Relaxed surfaces of ErRuSi (Pnma)

Miller indices refer to the conventional cell with roughly a = 6.8 Å, b = 4.3 Å, c = 7.1 Å. A slab's termination, or an adsorbate's site, needn't be the most stable one. Unless it was free, the lattice is the bulk crystal's, which may come from another functional.

A (101) slab with N added as an adsorbate (Er16NRu16Si16), relaxed in RPBE with the first 24 atoms held:
49
Lattice="8.6275 0 0 0 10.0221 0 0 0 23.5244" pbc="T T F"
Er 3.235 1.804 6.482
Er 7.549 1.804 6.482
Er 1.078 6.69 6.465
Er 5.392 6.69 6.465
Si 1.078 9.624 6.575
Si 5.392 9.624 6.575
Ru 3.235 4.747 7.094
Ru 7.549 4.747 7.094
Si 1.078 3.663 7.471
Si 5.392 3.663 7.471
Ru 3.235 9.097 7.519
Ru 7.549 9.097 7.519
Ru 1.078 1.307 8.348
Ru 5.392 1.307 8.348
Si 3.235 6.722 8.493
Si 7.549 6.722 8.493
Ru 1.078 5.626 9.094
Ru 5.392 5.626 9.094
Si 3.235 0.547 9.492
Si 7.549 0.547 9.492
Er 1.078 8.529 9.522
Er 5.392 8.529 9.522
Er 3.235 3.604 9.61
Er 7.549 3.604 9.61
Er 1.096 1.572 11.416
Er 5.375 1.572 11.416
Si 1.077 4.599 11.545
Si 5.393 4.599 11.545
Er 3.235 6.647 11.483
Er 7.549 6.63 11.502
Ru 7.549 9.536 11.905
Ru 3.235 9.565 11.922
Si 1.082 8.465 12.532
Si 5.389 8.465 12.532
Ru 3.235 3.846 12.646
Ru 7.549 3.881 12.746
Si 7.549 1.467 13.476
Ru 1.099 6.106 13.48
Ru 5.372 6.106 13.48
Si 3.235 1.527 13.576
Ru 1.076 0.429 13.902
Ru 5.394 0.429 13.902
Si 3.235 5.57 14.39
Si 7.549 5.614 14.484
Er 3.235 8.518 14.551
Er 7.549 8.592 14.571
Er 1.013 3.375 14.709
Er 5.458 3.375 14.709
N 7.549 3.975 15.16

A (101) slab with N added as an adsorbate (Er16NRu16Si16), relaxed in RPBE with the first 24 atoms held:
49
Lattice="8.6275 0 0 0 10.0221 0 0 0 23.5244" pbc="T T F"
Er 3.235 1.804 6.482
Er 7.549 1.804 6.482
Er 1.078 6.69 6.465
Er 5.392 6.69 6.465
Si 1.078 9.624 6.575
Si 5.392 9.624 6.575
Ru 3.235 4.747 7.094
Ru 7.549 4.747 7.094
Si 1.078 3.663 7.471
Si 5.392 3.663 7.471
Ru 3.235 9.097 7.519
Ru 7.549 9.097 7.519
Ru 1.078 1.307 8.348
Ru 5.392 1.307 8.348
Si 3.235 6.722 8.493
Si 7.549 6.722 8.493
Ru 1.078 5.626 9.094
Ru 5.392 5.626 9.094
Si 3.235 0.547 9.492
Si 7.549 0.547 9.492
Er 1.078 8.529 9.522
Er 5.392 8.529 9.522
Er 3.235 3.604 9.61
Er 7.549 3.604 9.61
Er 1.044 1.578 11.428
Er 5.427 1.578 11.428
Si 1.039 4.6 11.521
Si 5.432 4.6 11.521
Er 3.235 6.65 11.51
Er 7.549 6.667 11.486
Ru 3.235 9.543 11.908
Ru 7.549 9.568 11.935
Ru 3.235 3.88 12.485
Si 1.075 8.479 12.547
Si 5.396 8.479 12.547
Ru 7.549 3.837 12.661
Si 3.235 1.507 13.445
Ru 1.067 6.085 13.472
Ru 5.403 6.085 13.472
Si 7.549 1.562 13.649
Ru 1.09 0.447 13.915
Ru 5.381 0.447 13.915
Si 7.549 5.557 14.374
Si 3.235 5.519 14.453
Er 7.549 8.518 14.556
Er 3.235 8.58 14.567
Er 1.3 3.418 14.81
Er 5.17 3.418 14.81
N 3.235 4.161 15.577

A (101) slab with N added as an adsorbate (Er16NRu16Si16), relaxed in RPBE with the first 24 atoms held:
49
Lattice="8.6275 0 0 0 10.0221 0 0 0 23.5244" pbc="T T F"
Er 3.235 1.804 6.482
Er 7.549 1.804 6.482
Er 1.078 6.69 6.465
Er 5.392 6.69 6.465
Si 1.078 9.624 6.575
Si 5.392 9.624 6.575
Ru 3.235 4.747 7.094
Ru 7.549 4.747 7.094
Si 1.078 3.663 7.471
Si 5.392 3.663 7.471
Ru 3.235 9.097 7.519
Ru 7.549 9.097 7.519
Ru 1.078 1.307 8.348
Ru 5.392 1.307 8.348
Si 3.235 6.722 8.493
Si 7.549 6.722 8.493
Ru 1.078 5.626 9.094
Ru 5.392 5.626 9.094
Si 3.235 0.547 9.492
Si 7.549 0.547 9.492
Er 1.078 8.529 9.522
Er 5.392 8.529 9.522
Er 3.235 3.604 9.61
Er 7.549 3.604 9.61
Er 1.078 1.541 11.404
Er 5.392 1.55 11.425
Si 1.078 4.595 11.545
Si 5.392 4.593 11.516
Er 3.238 6.618 11.494
Er 7.547 6.618 11.494
Ru 3.234 9.521 11.94
Ru 7.551 9.521 11.94
Si 1.078 8.445 12.508
Si 5.392 8.437 12.505
Ru 3.236 3.855 12.652
Ru 7.548 3.855 12.652
Si 3.207 1.462 13.507
Si 7.578 1.462 13.507
Ru 5.392 6.027 13.516
Ru 1.078 6.101 13.614
Ru 1.078 0.35 13.936
Ru 5.392 0.389 13.915
N 1.078 8.155 14.43
Er 1.078 3.273 14.485
Er 5.392 3.268 14.536
Si 3.27 5.431 14.476
Si 7.515 5.431 14.476
Er 3.293 8.336 14.599
Er 7.491 8.336 14.599
